Relaxed structures: amorphous Ta31Hf28Ti21Ge20 oxide

A learned potential made each cell by melting and quenching, and DFT then relaxed it at 0 K.

A cell of the glass, with its volume free (Ge6Hf9O69Ta10Ti7), relaxed in r2SCAN+rVV10:
101
Lattice="11.0443 0 0 0 11.0443 0 0 0 11.0443" pbc="T T T"
O 9.518 9.097 0.189
Ta 0.294 8.98 0.348
Ta 7.63 9.607 0.263
O 7.153 2.637 0.384
O 8.401 0.395 0.478
O 1.672 2.003 0.465
Ti 5.934 4.109 0.922
O 3.206 10.795 0.88
O 1.947 4.812 0.992
O 6.137 10.736 1.026
O 5.006 5.68 1.327
O 7.467 5.245 1.597
O 0.203 10.718 1.585
O 10.432 4.294 1.838
Ta 5.95 7.249 1.794
O 7.621 8.461 1.821
O 0.973 8.113 1.904
Hf 7.306 1.433 2.006
O 4.607 8.447 2.09
Hf 1.845 0.889 2.231
O 5.529 3.069 2.34
Hf 4.628 10.481 2.423
Ge 1.015 4.468 2.495
O 3.71 1.269 2.795
Ta 8.857 4.884 2.768
O 9.575 6.807 2.766
O 1.774 2.98 3.073
Ge 10.325 10.832 3.144
O 8.941 0.847 3.192
O 8.06 3.129 3.171
O 2.616 10.116 3.268
O 6.107 0.584 3.408
Ti 0.223 7.507 3.435
O 9.961 9.159 3.511
O 0.971 5.85 3.55
O 6.607 7.125 3.565
O 3.498 4.929 3.743
Hf 3.981 2.998 3.806
O 0.572 0.762 3.893
Ta 8.31 7.84 4.108
O 10.412 3.392 4.355
O 7.622 9.574 4.364
O 8.35 5.587 4.477
O 4.861 9.738 4.479
Ti 8.876 2.463 4.829
O 1.155 8.524 4.866
Ta 3.004 9.254 4.903
O 3.472 7.41 5.141
O 10.102 7.332 5.223
Ta 6.406 10.764 5.227
O 2.697 2.206 5.32
O 5.091 3.635 5.307
Ti 0.794 2.572 5.384
Ta 4.1 5.642 5.394
O 7.471 1.281 5.509
O 5.774 6.19 5.726
O 10.13 1.582 5.982
O 8.03 3.569 6.042
O 7.866 7.629 6.046
O 5.063 0.839 6.193
O 0.994 4.134 6.294
Hf 7.536 5.548 6.374
O 2.854 10.284 6.412
Ta 0.04 8.2 6.538
Hf 6.248 2.532 6.782
O 10.95 10.083 6.778
O 6.995 9.975 6.881
Hf 3.247 1.212 7.099
O 3.316 5.264 7.113
O 1.187 1.548 7.188
O 1.215 6.957 7.295
Ge 10.72 0.66 7.389
O 6.253 4.47 7.603
Ge 1.519 5.131 7.655
O 4.385 2.747 7.806
Ti 7.676 8.601 7.767
O 9.726 8.064 7.977
O 8.51 5.809 8.12
O 6.245 7.575 8.204
O 6.93 1.708 8.463
O 0.075 5.166 8.7
O 9.824 0.781 8.831
Hf 4.684 4.501 8.825
O 2.337 4.119 9.038
O 3.119 0.821 9.086
Ti 10.239 6.635 9.243
O 7.637 9.559 9.426
O 4.123 6.323 9.504
Ge 5.111 7.73 9.543
O 4.16 9.182 9.508
O 8.98 3.464 9.618
Ge 8.097 4.949 9.628
Hf 8.28 1.661 9.811
O 6.407 4.853 10.1
O 1.28 9.969 10.126
Ti 3.041 10.464 10.14
O 0.434 7.441 10.299
O 9.054 6.137 10.541
Ta 2.442 3.515 10.817
O 4.317 3.519 10.777
O 6.215 7.951 10.945

A cell of the glass, with its volume free (Ge7Hf9O69Ta10Ti6), relaxed in r2SCAN+rVV10:
101
Lattice="11.0682 0 0 0 11.0682 0 0 0 11.0682" pbc="T T T"
O 3.472 8.308 0.015
O 0.7 9.973 0.093
O 0.994 7.175 0.219
O 8.409 10.842 0.196
Ta 8.218 4.799 0.416
Ge 4.366 1.34 0.487
Ti 5.871 7.252 0.588
O 6.321 9.066 0.709
O 3.452 10.924 0.702
Ge 10.33 2.238 0.768
O 7.367 6.388 1.108
O 0.322 3.527 1.197
Ge 0 8.438 1.347
O 4.525 6.33 1.534
O 4.799 2.325 1.855
O 9.703 1.336 2.112
O 8.826 4.272 2.127
O 10.662 7.001 2.346
O 1.468 8.953 2.338
Hf 8.52 10.877 2.274
O 9.76 9.264 2.415
Hf 10.963 4.965 2.527
O 6.578 0.262 2.561
O 1.87 5.126 2.892
Ta 3.611 5.768 3.051
Ge 5.81 1.704 3.18
O 7.061 2.789 3.692
O 3.361 7.341 3.931
Ti 9.521 7.705 3.914
Ge 1.14 9.502 3.944
O 10.572 3.592 3.986
O 9.477 5.878 3.969
O 0.367 0.028 4.053
O 4.803 4.804 4.104
Hf 8.403 4.13 4.172
O 7.871 8.393 4.169
O 8.545 10.872 4.357
O 4.664 1.55 4.496
O 5.431 9.368 4.677
O 10.868 8.707 4.848
O 2.428 9.519 5.147
O 7.169 5.323 5.293
Ti 4.067 8.417 5.304
Ta 7.164 9.791 5.407
Ta 10.235 11.017 5.535
O 9.76 1.695 5.679
O 1.584 2.304 5.784
Ta 11.043 3.236 5.844
Ti 5.292 5.001 5.924
O 9.187 4.15 6.08
O 4.941 6.948 6.086
O 6.445 0.338 6.19
Ge 5.199 1.612 6.178
O 0.637 4.963 6.319
O 9.112 7.12 6.284
O 3.505 4.811 6.394
O 8.98 9.81 6.434
O 5.867 3.229 6.566
O 1.808 7.348 6.637
O 0.708 10.925 6.804
Ta 8.245 5.561 7.01
O 6.894 8.567 6.973
O 3.869 8.986 7.134
O 3.793 1.305 7.161
Ta 2.085 5.634 7.311
Hf 1.864 9.267 7.301
Hf 1.903 1.626 7.636
O 6.369 5.588 7.658
Ti 8.785 8.453 7.692
O 10.987 2.636 7.754
Hf 5.291 7.676 8.071
O 9.522 0.383 8.393
O 2.183 3.575 8.44
O 8.505 4.204 8.427
O 10.52 8.771 8.469
O 3.573 6.49 8.556
O 8.762 6.761 8.644
Ti 6.569 3.631 8.741
O 7.31 2.018 8.753
Hf 9.333 2.256 8.93
O 2.244 10.95 8.902
O 4.798 3.523 9.02
O 1.099 6.03 9.021
O 1.989 8.48 9.171
O 8.071 9.43 9.22
O 5.373 9.45 9.184
Hf 10.503 6.995 9.73
Ge 3.291 3.659 9.801
O 5.763 6.958 9.949
Hf 9.925 10.336 9.96
Ta 2.604 6.817 10.265
Ta 6.63 10.195 10.328
O 10.714 1.247 10.411
O 6.733 4.225 10.518
Ta 2.446 9.932 10.508
O 5.771 0.802 10.671
O 3.083 2.185 10.704
O 3.012 5.038 10.833
O 8.985 2.963 10.894
O 9.801 5.537 10.871
O 9.876 8.404 11.018

A cell of the glass, with its volume free (Ge6Hf9O69Ta10Ti7), relaxed in r2SCAN+rVV10:
101
Lattice="11.1009 0 0 0 11.1009 0 0 0 11.1009" pbc="T T T"
Hf 3.094 2.876 0.521
O 6.898 2.498 0.553
O 2.516 4.983 0.589
O 7.326 8.758 0.575
O 0.534 10.909 0.788
O 8.28 0.221 0.965
O 8.204 5.231 0.986
O 9.454 2.661 1.239
Hf 6.306 10.388 1.246
Ti 9.783 4.52 1.263
Ge 4.124 5.68 1.343
Ti 10.083 10.211 1.352
O 4.039 10.417 1.432
Hf 6.625 4.146 1.642
O 4.535 4.001 1.793
O 5.855 6.171 2.04
O 3.003 1.892 2.199
O 10.173 8.671 2.331
O 3.326 6.846 2.406
O 10.135 0.364 2.722
O 6.434 0.655 2.675
Ge 3.244 0.283 2.77
Hf 8.401 1.595 2.801
O 10.485 5.329 2.786
O 6.168 9.177 2.922
O 7.501 3.368 3.144
Ge 6.372 7.414 3.147
O 1.635 10.999 3.4
O 8.035 7.109 3.491
O 1.781 4.755 3.703
Hf 9.963 7.212 3.682
O 10.074 2.461 3.92
Ti 0.211 0.738 4.114
Ta 2.489 6.398 4.065
O 4.208 0.139 4.199
O 8.288 11.072 4.246
O 0.99 7.479 4.339
O 5.334 7.14 4.518
Hf 6.159 10.718 4.469
Hf 0.069 4.025 4.575
O 9.809 5.426 5.187
O 6.462 1.503 5.263
O 0.955 2.118 5.258
O 9.888 8.357 5.431
O 10.832 10.649 5.407
O 3.262 6.181 5.726
O 7.338 9.263 5.709
Ti 8.935 10.254 5.697
O 4.924 9.556 5.751
Hf 6.051 7.791 6.232
O 2.179 9.679 6.23
O 1.203 4.33 6.306
Ta 0.508 8.721 6.337
O 8.242 3.429 6.391
O 3.125 1.314 6.521
Ge 8.598 5.159 6.451
O 7.3 6.273 6.459
Ta 3.71 10.664 6.714
O 8.533 0.494 6.844
Ta 7.194 1.922 6.872
Ta 1.521 2.402 7.081
O 1.123 7.161 7.072
O 5.727 0.33 7.411
Hf 2.403 5.619 7.492
O 5.844 3.035 7.647
O 4.9 7.921 7.827
O 10.912 2.916 7.937
O 2.897 3.509 7.933
O 9.484 5.362 7.923
O 10.905 9.333 7.939
O 4.528 5.369 8.184
O 1.329 0.994 8.405
Ge 4.567 3.651 8.592
O 3.761 10.307 8.568
O 7.444 9.528 8.78
O 0.963 5.108 8.904
Ge 6.41 10.945 8.926
Ti 10.366 4.265 8.984
O 7.442 1.277 9.091
O 2.75 6.667 9.341
O 9.631 7.397 9.436
Ta 4.714 6.995 9.474
O 6.725 6.987 9.547
Ti 10.984 8.632 9.731
O 8.84 3.523 9.841
Ta 8.02 8.214 10.02
O 1.623 9.867 10.002
O 10.106 1.068 10.091
O 4.474 3.049 10.182
Ta 0.875 0.901 10.28
Ta 3.421 10.184 10.446
O 5.543 10.847 10.448
Ti 1.365 5.91 10.533
Ta 8.461 1.932 10.664
O 4.278 8.45 10.651
O 9.701 9.508 10.652
O 2.947 0.916 10.752
O 1.184 2.652 10.903
O 10.792 4.995 10.928
O 4.937 5.712 10.889
O 0.77 7.54 10.93

A cell of the glass, with its volume free (Ge6Hf9O69Ta10Ti7), relaxed in r2SCAN+rVV10:
101
Lattice="10.7568 0 0 0 10.7568 0 0 0 10.7568" pbc="T T T"
O 8.959 0.365 0.006
O 8.138 8.506 0.028
O 4.008 0.228 0.132
O 2.687 3.049 0.072
O 10.138 3.791 0.084
Ta 1.339 7.507 0.127
Ta 8.869 2.473 0.155
O 1.182 9.422 0.218
Hf 4.67 2.181 0.534
O 3.007 7.039 0.683
Hf 2.276 0.13 1.136
Ti 10.3 5.575 1.133
O 8.53 5.769 1.268
Ti 8.342 9.788 1.261
O 0.8 1.453 1.778
O 0.393 7.043 1.754
O 3.336 4.671 1.872
O 8.671 1.985 2.023
Ti 1.872 3.22 2.031
O 6.928 10.639 1.984
O 3.372 1.672 2.099
O 5.769 5.893 2.141
O 0.595 4.402 2.167
O 5.722 2.479 2.29
Ge 7.409 6.352 2.446
O 9.638 9.816 2.55
O 2.472 9.602 2.687
O 7.667 8.071 2.751
Ti 7.005 1.411 3.033
Ge 4.338 5.51 3.089
Hf 10.172 0.969 3.204
O 3.879 7.143 3.647
O 8.032 5.24 3.653
O 2.105 2.873 3.853
O 10.19 2.857 3.925
Hf 4.144 2.128 4.005
O 8.404 0.343 4.269
O 4.412 4.231 4.272
Ta 2.945 8.647 4.28
O 5.793 0.912 4.351
Ta 8.297 8.977 4.436
O 7.58 2.631 4.628
O 3.226 0.416 4.701
Ta 8.882 4.022 4.743
O 1.466 7.672 4.808
O 0.364 0.797 4.989
O 10.704 5.004 5.1
O 7.934 7.249 5.257
O 9.951 9.044 5.367
Hf 0.918 2.962 5.527
O 6.984 9.563 5.55
O 5.432 5.866 5.764
Ti 1.246 6.101 5.885
Hf 7.068 0.836 5.976
O 2.215 4.484 5.953
O 3.663 9.034 6.01
O 4.262 2.49 6.061
Ge 10.55 10.435 6.251
O 9.782 2.936 6.408
O 8.072 4.725 6.362
Hf 4.187 4.464 6.614
Ta 6.983 6.381 6.635
Hf 3.4 0.475 6.665
O 3.014 6.591 6.781
O 9.04 0.338 6.965
O 1.899 1.93 7.04
O 1.34 10.158 7.02
O 5.432 0.232 7.183
O 7.118 2.283 7.389
O 0.303 6.265 7.434
Ge 8.545 3.213 7.628
O 5.731 7.725 7.583
Ta 3.762 7.875 7.937
O 6.083 4.849 7.975
O 8.101 7.246 8.038
O 3.402 9.886 8.382
O 0.724 3.614 8.54
O 3.302 4.136 8.475
O 3.953 1.593 8.741
O 8.818 4.599 8.7
Ti 2.325 2.543 8.847
O 10.278 9.775 8.774
O 7.322 10.098 8.759
Ge 8.919 0.118 8.868
Ta 10.634 5.214 8.919
O 9.135 1.953 8.989
O 1.903 8.026 8.988
Ti 1.361 9.927 8.972
Ta 5.245 0.067 9.155
O 4.089 6.533 9.181
Ta 6.997 8.053 9.334
O 1.588 0.822 9.73
Ge 6.467 4.754 9.68
O 5.315 8.969 9.738
O 6.186 1.292 10.246
O 6.627 6.396 10.221
O 10.231 6.662 10.196
O 1.395 5.45 10.287
O 5.081 4.065 10.529
Hf 3.371 5.183 10.462
O 7.456 3.58 10.59

A cell of the glass, with its volume free (Ge7Hf9O71Ta10Ti7), relaxed in r2SCAN+rVV10:
104
Lattice="11.2009 0 0 0 11.2009 0 0 0 11.2009" pbc="T T T"
Ta 7.743 2.979 0.023
O 9.688 3.519 0.047
Ta 1.806 2.739 0.071
O 4.223 10.645 0.53
O 7.204 1.245 0.599
O 6.146 4.024 0.637
O 1.384 1.134 1.015
O 0.778 3.902 1.127
O 3.482 3.103 1.158
Ge 7.695 10.856 1.237
Ta 3.238 9.195 1.33
O 4.473 7.824 1.577
O 6.527 9.579 1.642
O 6.826 6.441 1.69
Ti 10.239 3.884 1.751
O 8.226 3.298 2.048
O 9.841 5.597 2.176
Ge 6.79 8.062 2.548
O 8.485 0.06 2.737
O 4.76 5.161 2.682
O 2.471 10.633 2.651
Ta 0.92 0.81 2.815
O 10.631 2.223 2.765
Hf 6.687 4.564 2.888
O 2.42 8.242 2.891
O 10.91 10.603 2.902
O 8.506 8.222 2.976
Hf 3.713 3.417 3.157
O 5.632 2.752 3.278
Hf 3.956 6.886 3.395
O 2.131 2.177 3.566
Ta 9.663 6.697 3.798
Hf 8.91 1.763 3.88
O 5.689 7.734 3.87
O 2.732 5.118 3.991
O 7.901 5.789 4.019
O 10.589 8.347 4.015
Ti 9.454 9.824 4.029
O 0.106 5.897 4.27
Ta 2.381 9.615 4.415
O 1.322 0.213 4.837
O 7.125 1.233 4.834
O 8.669 3.481 4.794
O 7.756 9.841 4.859
O 9.88 0.478 5.018
O 6.187 4.402 4.975
Ge 1.329 5.015 5.067
O 3.06 7.732 5.083
O 3.944 2.741 5.206
O 3.837 10.299 5.211
Ti 5.772 2.537 5.279
O 0.72 3.449 5.36
O 9.214 6.556 5.821
Hf 2.067 2.075 5.85
O 1.296 9.246 5.925
Ta 7.925 4.887 5.962
O 9.925 9.526 6.112
Ta 7.011 10.943 6.185
Ti 0.02 10.774 6.269
O 5.371 0.867 6.431
O 1.748 5.785 6.605
O 6.795 3.144 6.907
Ta 2.493 7.666 6.939
O 5.848 9.646 6.877
O 0.396 1.36 7.018
O 4.307 6.912 7.072
Ti 4.31 10.628 7.233
O 9.147 4.249 7.285
O 6.86 5.883 7.251
O 2.787 0.727 7.405
O 2.433 3.396 7.423
Hf 9.809 7.784 7.358
O 7.85 0.606 7.677
O 0.563 7.861 7.735
O 3.04 9.234 7.885
Ge 5.393 6.13 8.166
O 0.37 10.435 8.208
Ge 7.349 2.186 8.268
O 8.678 9.035 8.422
Ge 1.308 0.76 8.506
Ta 2.199 4.886 8.502
O 4.51 4.686 8.744
O 9.535 6.51 8.836
O 2.433 6.839 8.833
O 0.451 4.677 9.042
O 4.945 10.943 8.96
Hf 9.664 4.593 9.132
O 8.653 2.597 9.384
Hf 1.356 8.875 9.388
O 0.96 2.034 9.702
O 6.244 2.562 9.677
O 5.769 6.798 9.768
O 2.154 10.842 9.827
Ge 3.825 0.135 10.194
O 3.589 1.867 10.239
Ti 9.121 8.945 10.155
O 2.689 4.279 10.32
O 7.894 4.907 10.302
O 10.875 8.677 10.332
Hf 4.645 3.571 10.493
Ti 7.037 6.36 10.995
O 8.153 7.695 11.056
O 8.753 10.429 11.141
O 2.265 8.533 11.175

A cell of the glass, with its volume free (Ge6Hf9O69Ta10Ti7), relaxed in r2SCAN+rVV10:
101
Lattice="10.9311 0 0 0 10.9311 0 0 0 10.9311" pbc="T T T"
O 0.471 1.31 0.121
O 0.138 6.85 0.069
O 5.19 7.903 0.146
O 2.788 2.022 0.5
O 6.736 10.529 0.467
O 5.432 2.018 0.692
Ge 5.996 3.897 0.741
Ge 10.742 5.222 0.654
O 6.622 5.51 0.742
Ta 8.339 9.601 0.67
Ta 0.722 8.518 0.77
O 7.607 3.157 1.117
Ti 6.428 7.186 1.158
O 1.714 10.369 1.293
O 8.88 0.389 1.601
O 1.133 4.351 1.551
O 10.129 9.096 1.562
Hf 7.03 1.173 1.663
Ge 3.986 2.322 1.715
O 9.42 5.277 1.786
Hf 10.854 0.844 1.948
O 4.672 3.971 2.05
O 1.605 7.67 2.196
O 7.323 8.55 2.217
O 10.075 2.657 2.402
O 4.069 9.443 2.574
Ti 8.518 3.946 2.738
O 5.441 6.915 2.88
O 3.974 1.204 2.99
O 1.452 1.773 3.071
Hf 2.629 10.638 3.219
O 6.429 10.92 3.282
O 7.533 2.284 3.408
Hf 0.673 3.579 3.413
O 7.039 4.736 3.359
Hf 5.71 8.997 3.402
O 0.483 10.408 3.539
Ti 5.401 5.365 3.944
Ge 1.103 7.383 3.859
O 1.348 5.662 4.048
O 9.787 4.093 4.345
O 8.889 0.152 4.384
O 10.476 7.934 4.46
O 2.169 8.676 4.482
O 3.741 4.738 4.728
Ta 7.196 1.086 4.788
Ta 10.322 10.085 5.067
O 3.542 10.52 5.136
O 5.154 8.253 5.194
O 5.461 1.883 5.381
O 6.074 5.757 5.527
O 1.051 3.567 5.58
O 8.621 9 5.648
Ti 2.338 5.144 5.77
Ta 3.523 8.619 5.926
O 0.082 0.635 6.039
O 6.321 10.553 6.04
Ge 10.179 4.472 6.056
O 8.167 1.905 6.157
O 2.838 6.922 6.228
O 8.671 5.452 6.356
O 0.212 5.931 6.416
Ta 4.407 0.802 6.474
O 2.873 1.783 6.511
Hf 9.622 7.358 6.457
O 0.017 9.07 6.708
Ti 7.392 9.47 7.013
O 7.521 7.457 7.065
Hf 1.009 1.944 7.266
O 10.179 3.237 7.341
Ta 6.785 5.481 7.317
O 4.092 9.619 7.466
O 2.612 4.737 7.589
O 8.572 10.762 7.627
O 7.438 3.621 7.747
O 5.161 4.284 7.651
Ta 8.699 1.927 7.971
O 5.05 1.382 8.181
O 1.506 0.047 8.284
O 5.326 6.632 8.274
O 9.5 8.08 8.436
Hf 10.511 10.07 8.466
O 10.337 1.238 8.624
Ti 5.957 2.863 8.719
O 6.658 8.957 8.794
Ta 3.812 5.389 8.857
O 7.742 5.849 9.009
O 1.952 2.245 9.132
Ge 7.891 7.582 9.089
O 3.165 7.167 9.233
Hf 4.578 8.594 9.316
O 7.454 1.868 9.385
O 5.271 4.041 10.03
O 0.909 9.507 10.036
O 9.24 10.03 10.077
O 3.605 10.256 10.098
Ta 2.033 0.34 10.163
O 10.837 4.124 10.224
O 2.767 4.65 10.301
Ti 1.56 3.336 10.566
O 7.954 7.777 10.876
